Relaxed structures from a DFT study of these cases:
- H2 adsorbed on AlN(0001), with NH2 on three in four of the top Al atoms and NH3 on the rest, carrying the product of N-H* + Ru(EtCp)2 → N-Ru(EtCp)* + EtCpH
- the reaction Ru(EtCp)* + H2 → RuH* + EtCpH on AlN(0001), with NH2 on three in four of the top Al atoms and NH3 on the rest, carrying the product of N-H* + Ru(EtCp)2 → N-Ru(EtCp)* + EtCpH

They can include metastable forms and reference structures, such as a clean host or a free molecule. Learned potentials proposed many of the starting structures, and made any amorphous part.

A slab (Al48C7H44N60Ru), relaxed in r2SCAN+rVV10 with the first 57 atoms held:
160
Lattice="10.7517 0 0 -5.3759 9.3113 0 0 0 30" pbc="T T F"
H 1.787 0.009 6
H -0.886 1.552 6
H 1.786 3.095 6
H 7.163 3.113 6
H 4.49 4.656 6
H 1.787 6.216 6
H 7.163 6.199 6
H -0.885 7.759 6
H 1.787 9.303 6
N 7.169 0.002 7.022
N 4.48 1.552 7.023
N 9.854 1.552 7.022
N 1.793 3.106 7.022
N 7.169 3.103 7.022
N -0.896 4.656 7.023
N 4.478 4.656 7.022
N -3.583 6.209 7.023
N 1.793 6.206 7.022
N -0.897 7.76 7.023
N 4.48 7.759 7.023
N -3.583 9.31 7.023
Al 3.621 0.063 7.587
Al 0.896 1.552 7.617
Al 6.199 1.552 7.587
Al 3.62 3.04 7.587
Al -1.755 3.167 7.587
Al 0.823 4.656 7.587
Al 6.272 4.656 7.617
Al -1.755 6.144 7.587
Al 3.62 6.271 7.587
Al 0.896 7.76 7.617
Al 6.199 7.759 7.587
Al 3.621 9.248 7.587
N 3.584 0 9.482
N 8.96 0 9.482
N 0.896 1.552 9.482
N 6.272 1.552 9.482
N -1.792 3.104 9.482
N 3.584 3.104 9.482
N 0.896 4.656 9.482
N 6.272 4.656 9.482
N -1.792 6.208 9.482
N 3.584 6.208 9.482
N -4.48 7.759 9.482
N 0.896 7.759 9.482
Al 1.792 0 10.07
Al 7.168 0 10.07
Al -0.896 1.552 10.07
Al 4.48 1.552 10.07
Al 1.792 3.104 10.07
Al 7.168 3.104 10.07
Al -0.896 4.656 10.07
Al 4.48 4.656 10.07
Al -3.584 6.208 10.07
Al 1.792 6.208 10.07
Al -0.896 7.759 10.07
Al 4.48 7.759 10.07
N 1.79 0.005 11.95
N -0.891 1.549 11.948
N 7.165 3.109 11.949
N 1.794 6.208 11.949
N 1.788 9.308 11.945
N 4.478 1.554 11.955
N 1.791 3.099 11.952
N -0.897 4.657 11.956
N 4.486 4.653 11.953
N 7.164 6.208 11.952
N -0.894 7.76 11.951
N 4.481 7.759 11.958
Al 3.58 0.002 12.563
Al 8.954 0.003 12.557
Al 0.897 1.55 12.586
Al 6.273 1.554 12.559
Al 3.582 3.107 12.577
Al 8.958 3.096 12.554
Al 0.902 4.654 12.559
Al 6.273 4.659 12.584
Al -1.798 6.212 12.562
Al 3.587 6.2 12.566
Al -4.473 7.765 12.571
Al 0.898 7.757 12.567
N 8.944 0 14.437
N 6.28 1.553 14.436
N 8.961 3.093 14.432
N 0.894 4.657 14.44
N 3.591 6.2 14.448
N 0.899 7.753 14.441
N -1.792 9.308 14.443
N 0.894 1.548 14.465
N 3.578 3.104 14.461
N 6.28 4.661 14.464
N -1.796 6.212 14.45
N -4.475 7.773 14.456
Al 4.488 1.541 15.029
Al -0.9 4.652 14.963
Al -0.888 7.773 15.033
Al 4.476 7.762 14.975
Al 1.808 0.012 15.102
Al 7.148 0.002 15.054
Al 9.855 1.54 15.065
Al 1.783 3.105 15.09
Al 7.171 3.103 15.058
Al 4.486 4.642 15.098
Al 1.795 6.202 15.064
Al 7.161 6.214 15.092
N 1.928 0.006 16.933
N 9.859 1.413 16.928
N 4.59 1.554 16.899
N 1.618 3.131 16.944
N 7.272 3.172 16.921
N -0.935 4.52 16.907
N 4.448 4.715 16.943
N 1.964 6.24 16.912
N 7.057 6.31 16.939
N -0.749 7.782 16.909
N 4.496 7.84 16.915
N 1.72 9.208 16.936
H 5.198 2.337 17.117
H -1.803 3.981 17.144
H 2.818 5.702 17.129
H 1.882 8.208 17.125
H -0.081 3.987 17.18
H 0.012 7.166 17.174
H 4.519 8.851 17.177
H 3.684 1.818 17.27
H -0.081 1.882 17.315
H 6.573 3.81 17.287
H -3.491 7.244 17.294
H 5.326 7.344 17.257
H -1.588 7.417 17.346
H 3.662 7.398 17.308
H 7.879 0.357 17.387
H 9.074 1.884 17.366
H 1.811 2.224 17.359
H 7.115 2.305 17.429
H 2.15 3.829 17.446
H 5.183 5.25 17.392
H -0.97 5.405 17.4
H 4.193 3.939 17.532
H -2.575 9.308 17.452
H 1.161 0.166 17.569
H 7.425 5.613 17.571
H 1.27 5.905 17.566
Ru 5.352 0.06 18.288
H 8.076 2.5 19.472
H 5.65 3.312 19.471
H 3.393 1.397 19.945
H -1.963 8.025 19.939
C 4.279 0.774 19.976
C -1.086 8.658 19.978
C 6.468 0.08 20.09
H 7.55 0.085 20.124
C 5.641 1.254 20.059
C 0.283 8.211 20.068
H 0.63 7.192 20.16
C 6.06 2.679 20.269
C 7.568 2.875 20.362
H 7.817 3.932 20.465
H 7.975 2.349 21.228
H 5.6 3.046 21.195

A slab (Al48C7H46N60Ru), relaxed in r2SCAN+rVV10 with the first 57 atoms held:
162
Lattice="10.7517 0 0 -5.3759 9.3113 0 0 0 30" pbc="T T F"
H 1.787 0.009 6
H -0.886 1.552 6
H 1.786 3.095 6
H 7.163 3.113 6
H 4.49 4.656 6
H 1.787 6.216 6
H 7.163 6.199 6
H -0.885 7.759 6
H 1.787 9.303 6
N 7.169 0.002 7.022
N 4.48 1.552 7.023
N 9.854 1.552 7.022
N 1.793 3.106 7.022
N 7.169 3.103 7.022
N -0.896 4.656 7.023
N 4.478 4.656 7.022
N -3.583 6.209 7.023
N 1.793 6.206 7.022
N -0.897 7.76 7.023
N 4.48 7.759 7.023
N -3.583 9.31 7.023
Al 3.621 0.063 7.587
Al 0.896 1.552 7.617
Al 6.199 1.552 7.587
Al 3.62 3.04 7.587
Al -1.755 3.167 7.587
Al 0.823 4.656 7.587
Al 6.272 4.656 7.617
Al -1.755 6.144 7.587
Al 3.62 6.271 7.587
Al 0.896 7.76 7.617
Al 6.199 7.759 7.587
Al 3.621 9.248 7.587
N 3.584 0 9.482
N 8.96 0 9.482
N 0.896 1.552 9.482
N 6.272 1.552 9.482
N -1.792 3.104 9.482
N 3.584 3.104 9.482
N 0.896 4.656 9.482
N 6.272 4.656 9.482
N -1.792 6.208 9.482
N 3.584 6.208 9.482
N -4.48 7.759 9.482
N 0.896 7.759 9.482
Al 1.792 0 10.07
Al 7.168 0 10.07
Al -0.896 1.552 10.07
Al 4.48 1.552 10.07
Al 1.792 3.104 10.07
Al 7.168 3.104 10.07
Al -0.896 4.656 10.07
Al 4.48 4.656 10.07
Al -3.584 6.208 10.07
Al 1.792 6.208 10.07
Al -0.896 7.759 10.07
Al 4.48 7.759 10.07
N 1.79 0.005 11.949
N -0.891 1.55 11.948
N 7.165 3.11 11.948
N 1.794 6.209 11.949
N -0.894 7.759 11.95
N 1.787 9.308 11.945
N 4.479 1.553 11.956
N 1.79 3.098 11.951
N -0.898 4.657 11.956
N 4.487 4.653 11.952
N 7.165 6.207 11.953
N 4.482 7.759 11.958
Al 3.58 0 12.563
Al 8.954 0.003 12.556
Al 0.897 1.55 12.585
Al 6.275 1.555 12.559
Al 3.582 3.108 12.575
Al 8.957 3.096 12.556
Al 0.901 4.653 12.556
Al 6.273 4.658 12.587
Al -1.797 6.213 12.564
Al 3.587 6.2 12.565
Al -4.473 7.765 12.571
Al 0.897 7.757 12.567
N 8.944 0 14.436
N 6.283 1.555 14.436
N 8.96 3.093 14.435
N 0.892 4.656 14.436
N 3.592 6.2 14.448
N 0.897 7.753 14.442
N -1.792 9.305 14.443
N 0.894 1.547 14.464
N 3.577 3.106 14.458
N 6.281 4.659 14.468
N -1.795 6.214 14.453
N -4.475 7.772 14.455
Al 4.488 1.541 15.018
Al -0.9 4.652 14.962
Al -0.887 7.774 15.045
Al 4.477 7.762 14.972
Al 1.808 0.011 15.101
Al 7.148 0.001 15.052
Al 9.855 1.54 15.066
Al 1.783 3.105 15.086
Al 7.172 3.102 15.071
Al 4.485 4.642 15.1
Al 1.794 6.2 15.057
Al 7.161 6.215 15.093
N 1.93 0.014 16.932
N 9.858 1.415 16.929
N 4.585 1.553 16.883
N 1.623 3.131 16.942
N 7.274 3.174 16.939
N -0.93 4.521 16.904
N 4.448 4.72 16.947
N 1.952 6.228 16.905
N 7.058 6.316 16.939
N -0.739 7.783 16.926
N 4.5 7.842 16.91
N 1.721 9.207 16.933
H 5.189 2.338 17.108
H -1.798 3.985 17.146
H 2.812 5.702 17.123
H 1.88 8.207 17.122
H 3.675 1.81 17.25
H -0.076 3.986 17.173
H 0.031 7.177 17.187
H 4.518 8.853 17.174
H -0.075 1.872 17.317
H 1.813 2.218 17.347
H 6.571 3.813 17.299
H -3.481 7.247 17.292
H 5.333 7.35 17.251
H 3.673 7.398 17.31
H 7.882 0.357 17.379
H 9.08 1.893 17.37
H 2.185 3.815 17.43
H 5.182 5.265 17.385
H -0.958 5.405 17.399
H -1.569 7.413 17.375
H 7.118 2.312 17.458
H 4.219 3.941 17.543
H 1.256 5.856 17.538
H -2.575 9.297 17.452
H 1.162 0.152 17.572
H 7.426 5.617 17.57
Ru 5.354 0.086 18.286
H 2.64 7.128 19.234
H 8.491 0.329 19.493
H 0.826 4.095 19.489
C 4.435 1.034 19.937
H 3.677 1.803 19.856
C 5.855 1.255 20.006
H -2.168 8.474 20.016
C -1.193 8.942 20.005
H 6.359 2.211 20.064
H 0.767 4.545 20.08
C 0.082 8.272 20.116
C 1.106 9.271 20.101
H 0.238 7.209 20.231
H 4.089 7.49 20.185
C 3.002 7.586 20.157
C 2.58 9.047 20.246
H 2.597 7.011 20.992
H 8.27 0.146 21.213

A slab (Al48C7H46N60Ru), relaxed in r2SCAN+rVV10 with the first 57 atoms held:
162
Lattice="10.7517 0 0 -5.3759 9.3113 0 0 0 30" pbc="T T F"
H 1.787 0.009 6
H -0.886 1.552 6
H 1.786 3.095 6
H 7.163 3.113 6
H 4.49 4.656 6
H 1.787 6.216 6
H 7.163 6.199 6
H -0.885 7.759 6
H 1.787 9.303 6
N 7.169 0.002 7.022
N 4.48 1.552 7.023
N 9.854 1.552 7.022
N 1.793 3.106 7.022
N 7.169 3.103 7.022
N -0.896 4.656 7.023
N 4.478 4.656 7.022
N -3.583 6.209 7.023
N 1.793 6.206 7.022
N -0.897 7.76 7.023
N 4.48 7.759 7.023
N -3.583 9.31 7.023
Al 3.621 0.063 7.587
Al 0.896 1.552 7.617
Al 6.199 1.552 7.587
Al 3.62 3.04 7.587
Al -1.755 3.167 7.587
Al 0.823 4.656 7.587
Al 6.272 4.656 7.617
Al -1.755 6.144 7.587
Al 3.62 6.271 7.587
Al 0.896 7.76 7.617
Al 6.199 7.759 7.587
Al 3.621 9.248 7.587
N 3.584 0 9.482
N 8.96 0 9.482
N 0.896 1.552 9.482
N 6.272 1.552 9.482
N -1.792 3.104 9.482
N 3.584 3.104 9.482
N 0.896 4.656 9.482
N 6.272 4.656 9.482
N -1.792 6.208 9.482
N 3.584 6.208 9.482
N -4.48 7.759 9.482
N 0.896 7.759 9.482
Al 1.792 0 10.07
Al 7.168 0 10.07
Al -0.896 1.552 10.07
Al 4.48 1.552 10.07
Al 1.792 3.104 10.07
Al 7.168 3.104 10.07
Al -0.896 4.656 10.07
Al 4.48 4.656 10.07
Al -3.584 6.208 10.07
Al 1.792 6.208 10.07
Al -0.896 7.759 10.07
Al 4.48 7.759 10.07
N -0.89 1.55 11.947
N 7.165 3.109 11.949
N 1.794 6.209 11.947
N 1.787 9.309 11.947
N 1.791 0.005 11.95
N 4.478 1.553 11.955
N 1.792 3.099 11.953
N -0.899 4.657 11.956
N 4.486 4.652 11.954
N 7.165 6.207 11.953
N -0.895 7.76 11.951
N 4.483 7.759 11.957
Al 3.581 0.002 12.567
Al 8.956 0.003 12.553
Al 0.897 1.55 12.585
Al 6.271 1.556 12.561
Al 3.584 3.105 12.578
Al 8.957 3.096 12.556
Al 0.901 4.655 12.554
Al 6.274 4.658 12.587
Al -1.798 6.213 12.564
Al 3.587 6.2 12.563
Al -4.472 7.765 12.571
Al 0.896 7.756 12.565
N 8.947 0 14.43
N 6.278 1.557 14.44
N 8.959 3.092 14.435
N 0.892 4.659 14.432
N 3.59 6.2 14.445
N 0.896 7.751 14.438
N -1.79 9.309 14.449
N 0.894 1.547 14.463
N 3.581 3.102 14.462
N 6.282 4.659 14.468
N -1.795 6.214 14.453
N -4.475 7.773 14.457
Al 7.151 0.001 15.034
Al 4.488 1.54 15.047
Al -0.9 4.651 14.962
Al -0.887 7.774 15.043
Al 4.476 7.761 14.972
Al 1.808 0.012 15.104
Al 9.856 1.539 15.066
Al 1.782 3.109 15.077
Al 7.172 3.102 15.072
Al 4.485 4.643 15.093
Al 1.794 6.201 15.058
Al 7.161 6.215 15.094
N 1.931 0.023 16.936
N 9.859 1.404 16.928
N 4.598 1.532 16.924
N 1.606 3.13 16.924
N 7.274 3.169 16.941
N -0.931 4.517 16.905
N 4.444 4.715 16.939
N 1.959 6.23 16.908
N 7.055 6.308 16.941
N -0.741 7.779 16.923
N 4.498 7.833 16.913
N 1.741 9.19 16.904
H -1.797 3.979 17.145
H 2.816 5.695 17.118
H 1.902 8.187 17.081
H 5.189 2.324 17.155
H -0.074 3.98 17.17
H 0.017 7.154 17.177
H 4.524 8.844 17.176
H 3.688 1.763 17.308
H -0.078 1.868 17.317
H 1.793 2.208 17.308
H 6.568 3.799 17.307
H -3.486 7.236 17.302
H 5.328 7.333 17.251
H 3.666 7.393 17.31
H 7.9 0.337 17.357
H 9.078 1.868 17.378
H 2.151 3.801 17.447
H 5.193 5.23 17.388
H -0.961 5.401 17.398
H -1.576 7.42 17.373
H 7.13 2.301 17.453
H 4.183 3.93 17.514
H 1.266 5.868 17.55
H -2.579 9.277 17.461
H 1.16 0.14 17.576
H 7.426 5.607 17.566
Ru 5.431 0.037 18.295
H 2.524 2.017 19.277
H 4.853 3.153 19.419
H 3.997 5.867 19.456
H 2.124 8.183 19.924
C 6.412 0.852 20.003
H 7.205 1.588 20.033
H -0.322 7.088 20.041
C -0.108 8.149 20.037
C 1.192 8.728 19.979
C 5.008 1.137 20.081
H 2.534 3.574 20.113
C -1.087 9.204 20.12
C 2.905 2.549 20.15
C 4.426 2.513 20.2
H 4.07 6.113 20.156
H -2.151 9.083 20.259
H 2.477 2.07 21.033
H 4.765 2.953 21.146

A slab (Al48C7H44N60Ru), relaxed in r2SCAN+rVV10 with the first 57 atoms held:
160
Lattice="10.7517 0 0 -5.3759 9.3113 0 0 0 30" pbc="T T F"
H 1.787 0.009 6
H -0.886 1.552 6
H 1.786 3.095 6
H 7.163 3.113 6
H 4.49 4.656 6
H 1.787 6.216 6
H 7.163 6.199 6
H -0.885 7.759 6
H 1.787 9.303 6
N 7.169 0.002 7.022
N 4.48 1.552 7.023
N 9.854 1.552 7.022
N 1.793 3.106 7.022
N 7.169 3.103 7.022
N -0.896 4.656 7.023
N 4.478 4.656 7.022
N -3.583 6.209 7.023
N 1.793 6.206 7.022
N -0.897 7.76 7.023
N 4.48 7.759 7.023
N -3.583 9.31 7.023
Al 3.621 0.063 7.587
Al 0.896 1.552 7.617
Al 6.199 1.552 7.587
Al 3.62 3.04 7.587
Al -1.755 3.167 7.587
Al 0.823 4.656 7.587
Al 6.272 4.656 7.617
Al -1.755 6.144 7.587
Al 3.62 6.271 7.587
Al 0.896 7.76 7.617
Al 6.199 7.759 7.587
Al 3.621 9.248 7.587
N 3.584 0 9.482
N 8.96 0 9.482
N 0.896 1.552 9.482
N 6.272 1.552 9.482
N -1.792 3.104 9.482
N 3.584 3.104 9.482
N 0.896 4.656 9.482
N 6.272 4.656 9.482
N -1.792 6.208 9.482
N 3.584 6.208 9.482
N -4.48 7.759 9.482
N 0.896 7.759 9.482
Al 1.792 0 10.07
Al 7.168 0 10.07
Al -0.896 1.552 10.07
Al 4.48 1.552 10.07
Al 1.792 3.104 10.07
Al 7.168 3.104 10.07
Al -0.896 4.656 10.07
Al 4.48 4.656 10.07
Al -3.584 6.208 10.07
Al 1.792 6.208 10.07
Al -0.896 7.759 10.07
Al 4.48 7.759 10.07
N -0.891 1.55 11.947
N 7.165 3.11 11.949
N 1.794 6.209 11.947
N 1.787 9.309 11.946
N 1.791 0.005 11.95
N 4.478 1.554 11.955
N 1.791 3.099 11.953
N -0.898 4.657 11.956
N 4.486 4.652 11.953
N 7.164 6.207 11.953
N -0.895 7.76 11.951
N 4.482 7.758 11.957
Al 3.581 0.002 12.567
Al 8.956 0.003 12.553
Al 0.897 1.549 12.584
Al 6.272 1.556 12.559
Al 3.583 3.105 12.579
Al 8.957 3.096 12.555
Al 0.901 4.655 12.555
Al 6.274 4.658 12.587
Al -1.798 6.213 12.563
Al 3.587 6.2 12.564
Al -4.472 7.765 12.571
Al 0.896 7.756 12.565
N 8.947 0 14.431
N 6.279 1.556 14.437
N 8.96 3.093 14.434
N 0.892 4.659 14.434
N 3.591 6.2 14.447
N 0.897 7.751 14.439
N -1.79 9.309 14.448
N 0.893 1.546 14.463
N 3.579 3.102 14.463
N 6.282 4.659 14.468
N -1.795 6.214 14.453
N -4.475 7.773 14.457
Al 7.15 0.001 15.036
Al 4.49 1.541 15.042
Al -0.901 4.652 14.962
Al -0.887 7.774 15.042
Al 4.476 7.761 14.972
Al 1.809 0.012 15.103
Al 9.855 1.539 15.065
Al 1.781 3.107 15.079
Al 7.173 3.101 15.069
Al 4.486 4.642 15.098
Al 1.794 6.201 15.059
Al 7.161 6.215 15.093
N 1.928 0.023 16.935
N 9.855 1.407 16.927
N 4.595 1.539 16.916
N 1.599 3.132 16.927
N 7.272 3.172 16.938
N -0.939 4.522 16.904
N 4.453 4.705 16.942
N 1.962 6.232 16.909
N 7.054 6.311 16.94
N -0.743 7.787 16.923
N 4.499 7.836 16.913
N 1.739 9.193 16.907
H 5.157 2.351 17.149
H -1.808 3.986 17.143
H 2.818 5.697 17.122
H 1.899 8.191 17.086
H -0.086 3.984 17.174
H 0.012 7.162 17.185
H 5.331 7.338 17.248
H 4.522 8.847 17.176
H 3.674 1.747 17.287
H -0.083 1.875 17.314
H 1.794 2.219 17.328
H 6.549 3.796 17.283
H -3.486 7.238 17.304
H 3.668 7.393 17.309
H 7.899 0.34 17.357
H 9.073 1.872 17.373
H 7.119 2.303 17.446
H 2.127 3.823 17.44
H 5.175 5.241 17.409
H -0.971 5.407 17.395
H -1.581 7.431 17.369
H 4.144 3.957 17.54
H -2.585 9.284 17.466
H 1.154 0.153 17.57
H 7.413 5.604 17.567
H 1.267 5.881 17.556
Ru 5.424 0.054 18.294
H 2.933 2.571 19.194
H 5.421 3.249 19.41
C 6.516 0.702 19.996
H 7.425 1.291 19.997
H -0.737 7.235 20.044
H 1.878 7.874 19.987
C -0.334 8.241 20.044
C 1.054 8.573 20
C 4.262 0.135 20.111
C 5.19 1.238 20.062
C 3.378 3.012 20.086
H 3.204 4.089 20.056
H 3.192 0.198 20.244
C 4.865 2.697 20.177
H 2.84 2.609 20.946
H 5.249 3.064 21.136

A slab (Al48C7H44N60Ru), relaxed in r2SCAN+rVV10 with the first 57 atoms held:
160
Lattice="10.7517 0 0 -5.3759 9.3113 0 0 0 30" pbc="T T F"
H 1.787 0.009 6
H -0.886 1.552 6
H 1.786 3.095 6
H 7.163 3.113 6
H 4.49 4.656 6
H 1.787 6.216 6
H 7.163 6.199 6
H -0.885 7.759 6
H 1.787 9.303 6
N 7.169 0.002 7.022
N 4.48 1.552 7.023
N 9.854 1.552 7.022
N 1.793 3.106 7.022
N 7.169 3.103 7.022
N -0.896 4.656 7.023
N 4.478 4.656 7.022
N -3.583 6.209 7.023
N 1.793 6.206 7.022
N -0.897 7.76 7.023
N 4.48 7.759 7.023
N -3.583 9.31 7.023
Al 3.621 0.063 7.587
Al 0.896 1.552 7.617
Al 6.199 1.552 7.587
Al 3.62 3.04 7.587
Al -1.755 3.167 7.587
Al 0.823 4.656 7.587
Al 6.272 4.656 7.617
Al -1.755 6.144 7.587
Al 3.62 6.271 7.587
Al 0.896 7.76 7.617
Al 6.199 7.759 7.587
Al 3.621 9.248 7.587
N 3.584 0 9.482
N 8.96 0 9.482
N 0.896 1.552 9.482
N 6.272 1.552 9.482
N -1.792 3.104 9.482
N 3.584 3.104 9.482
N 0.896 4.656 9.482
N 6.272 4.656 9.482
N -1.792 6.208 9.482
N 3.584 6.208 9.482
N -4.48 7.759 9.482
N 0.896 7.759 9.482
Al 1.792 0 10.07
Al 7.168 0 10.07
Al -0.896 1.552 10.07
Al 4.48 1.552 10.07
Al 1.792 3.104 10.07
Al 7.168 3.104 10.07
Al -0.896 4.656 10.07
Al 4.48 4.656 10.07
Al -3.584 6.208 10.07
Al 1.792 6.208 10.07
Al -0.896 7.759 10.07
Al 4.48 7.759 10.07
N 1.79 0.005 11.949
N -0.891 1.55 11.948
N 7.165 3.11 11.948
N 1.794 6.208 11.948
N -0.894 7.759 11.95
N 1.787 9.308 11.945
N 4.479 1.554 11.956
N 1.79 3.098 11.951
N -0.898 4.657 11.956
N 4.487 4.653 11.952
N 7.165 6.207 11.953
N 4.482 7.759 11.958
Al 3.58 0 12.563
Al 8.954 0.003 12.556
Al 0.897 1.55 12.585
Al 6.275 1.555 12.559
Al 3.582 3.107 12.575
Al 8.957 3.096 12.556
Al 0.901 4.653 12.557
Al 6.274 4.658 12.586
Al -1.797 6.213 12.564
Al 3.587 6.2 12.564
Al -4.473 7.765 12.57
Al 0.897 7.757 12.567
N 8.944 0 14.436
N 6.282 1.555 14.437
N 8.96 3.093 14.435
N 0.892 4.656 14.436
N 3.592 6.2 14.446
N 0.897 7.753 14.441
N -1.791 9.305 14.443
N 0.894 1.548 14.465
N 3.577 3.106 14.458
N 6.281 4.659 14.468
N -1.794 6.213 14.453
N -4.475 7.773 14.455
Al 4.488 1.541 15.019
Al -0.9 4.651 14.963
Al -0.887 7.773 15.045
Al 4.477 7.762 14.971
Al 1.808 0.011 15.101
Al 7.148 0.001 15.052
Al 9.855 1.54 15.066
Al 1.783 3.105 15.088
Al 7.172 3.102 15.07
Al 4.485 4.642 15.098
Al 1.794 6.201 15.056
Al 7.161 6.215 15.093
N 1.929 0.012 16.932
N 9.856 1.414 16.929
N 4.583 1.553 16.885
N 1.62 3.131 16.943
N 7.272 3.174 16.939
N -0.933 4.521 16.907
N 4.45 4.722 16.944
N 1.951 6.228 16.904
N 7.058 6.315 16.939
N -0.738 7.782 16.925
N 4.5 7.843 16.909
N 1.719 9.206 16.932
H 5.186 2.337 17.111
H -1.801 3.986 17.147
H 2.814 5.703 17.12
H 1.878 8.205 17.122
H -0.079 3.986 17.179
H 0.031 7.175 17.187
H 5.334 7.351 17.25
H 4.519 8.854 17.172
H 3.673 1.81 17.251
H -0.079 1.875 17.318
H 6.566 3.811 17.297
H -3.481 7.246 17.293
H 3.675 7.399 17.311
H 7.88 0.355 17.379
H 9.076 1.889 17.369
H 1.806 2.218 17.351
H 2.168 3.816 17.445
H 5.185 5.265 17.384
H -0.963 5.408 17.396
H -1.57 7.413 17.374
H 7.116 2.312 17.457
H 4.21 3.947 17.542
H 1.255 5.84 17.527
H -2.575 9.298 17.451
H 1.162 0.154 17.572
H 7.423 5.615 17.569
Ru 5.352 0.084 18.287
H 2.659 7.158 19.236
H 8.487 0.368 19.478
C 4.422 1.013 19.943
H 3.649 1.768 19.869
C 5.839 1.258 20.007
H -2.148 8.432 20.018
C -1.181 8.917 20.008
H 6.329 2.221 20.063
C 0.105 8.268 20.116
C 1.111 9.284 20.099
H 0.277 7.208 20.235
H 4.119 7.546 20.162
C 3.03 7.627 20.151
C 2.589 9.082 20.236
H 2.647 7.052 20.996
H 8.279 0.19 21.2

A slab (Al48H36N60Ru), relaxed in r2SCAN+rVV10 with the first 57 atoms held:
145
Lattice="10.7517 0 0 -5.3759 9.3113 0 0 0 30" pbc="T T F"
H 1.787 0.009 6
H -0.886 1.552 6
H 1.786 3.095 6
H 7.163 3.113 6
H 4.49 4.656 6
H 1.787 6.216 6
H 7.163 6.199 6
H -0.885 7.759 6
H 1.787 9.303 6
N 7.169 0.002 7.022
N 4.48 1.552 7.023
N 9.854 1.552 7.022
N 1.793 3.106 7.022
N 7.169 3.103 7.022
N -0.896 4.656 7.023
N 4.478 4.656 7.022
N -3.583 6.209 7.023
N 1.793 6.206 7.022
N -0.897 7.76 7.023
N 4.48 7.759 7.023
N -3.583 9.31 7.023
Al 3.621 0.063 7.587
Al 0.896 1.552 7.617
Al 6.199 1.552 7.587
Al 3.62 3.04 7.587
Al -1.755 3.167 7.587
Al 0.823 4.656 7.587
Al 6.272 4.656 7.617
Al -1.755 6.144 7.587
Al 3.62 6.271 7.587
Al 0.896 7.76 7.617
Al 6.199 7.759 7.587
Al 3.621 9.248 7.587
N 3.584 0 9.482
N 8.96 0 9.482
N 0.896 1.552 9.482
N 6.272 1.552 9.482
N -1.792 3.104 9.482
N 3.584 3.104 9.482
N 0.896 4.656 9.482
N 6.272 4.656 9.482
N -1.792 6.208 9.482
N 3.584 6.208 9.482
N -4.48 7.759 9.482
N 0.896 7.759 9.482
Al 1.792 0 10.07
Al 7.168 0 10.07
Al -0.896 1.552 10.07
Al 4.48 1.552 10.07
Al 1.792 3.104 10.07
Al 7.168 3.104 10.07
Al -0.896 4.656 10.07
Al 4.48 4.656 10.07
Al -3.584 6.208 10.07
Al 1.792 6.208 10.07
Al -0.896 7.759 10.07
Al 4.48 7.759 10.07
N 1.793 0.006 11.95
N -0.89 1.55 11.947
N 7.166 3.109 11.95
N 1.793 6.209 11.949
N 7.164 6.205 11.949
N 1.786 9.309 11.948
N 4.478 1.555 11.955
N 1.788 3.102 11.953
N -0.894 4.655 11.956
N 4.485 4.652 11.95
N -0.894 7.76 11.954
N 4.482 7.757 11.956
Al 3.582 0.005 12.566
Al 8.956 0.002 12.551
Al 0.898 1.552 12.583
Al 6.27 1.557 12.56
Al 3.58 3.108 12.577
Al 8.959 3.097 12.557
Al 0.903 4.657 12.571
Al 6.27 4.658 12.583
Al -1.798 6.206 12.557
Al 3.585 6.198 12.565
Al -4.472 7.764 12.564
Al 0.899 7.755 12.569
N 6.274 1.559 14.441
N 8.962 3.093 14.436
N -1.799 6.204 14.441
N 3.59 6.198 14.444
N -4.471 7.771 14.445
N 0.897 7.759 14.448
N 3.571 9.308 14.429
N 3.589 0.002 14.452
N 0.894 1.548 14.462
N 3.571 3.108 14.455
N 0.898 4.668 14.457
N 6.276 4.658 14.463
Al 7.152 0.01 15.027
Al 4.483 1.556 15.049
Al -0.899 4.654 14.982
Al -0.894 7.766 15.012
Al 4.482 7.757 14.966
Al 1.805 0.009 15.09
Al 9.855 1.537 15.064
Al 1.782 3.104 15.091
Al 7.171 3.106 15.059
Al 4.481 4.643 15.102
Al 1.802 6.219 15.092
Al 7.158 6.211 15.086
N 9.874 1.397 16.924
N 4.559 1.589 16.918
N 1.6 3.148 16.936
N 7.262 3.179 16.927
N -0.968 4.474 16.921
N 4.474 4.663 16.936
N 1.95 6.274 16.925
N 7.047 6.296 16.928
N -0.803 7.624 16.895
N 4.539 7.824 16.9
N 1.792 9.209 16.917
N -3.427 9.277 16.921
H 5.146 2.386 17.149
H -1.854 3.948 17.129
H -0.192 6.839 17.091
H 2.1 8.245 17.075
H -0.134 3.908 17.171
H 5.383 7.33 17.216
H 4.54 8.825 17.19
H -0.038 1.85 17.273
H 3.646 1.854 17.271
H 6.502 3.764 17.266
H 2.724 5.705 17.262
H -3.507 7.22 17.308
H 3.722 7.336 17.272
H -1.711 7.359 17.275
H 2.857 0.071 17.358
H 7.878 0.45 17.393
H 9.126 1.891 17.397
H 7.149 2.299 17.417
H 1.9 3.976 17.434
H 1.846 2.324 17.469
H 3.991 4.018 17.539
H 5.122 5.236 17.458
H -0.967 5.306 17.497
H 1.222 0.189 17.584
H 7.367 5.577 17.561
H 1.436 6.658 17.715
Ru 0.027 9.143 17.981
H 0.676 7.944 18.891
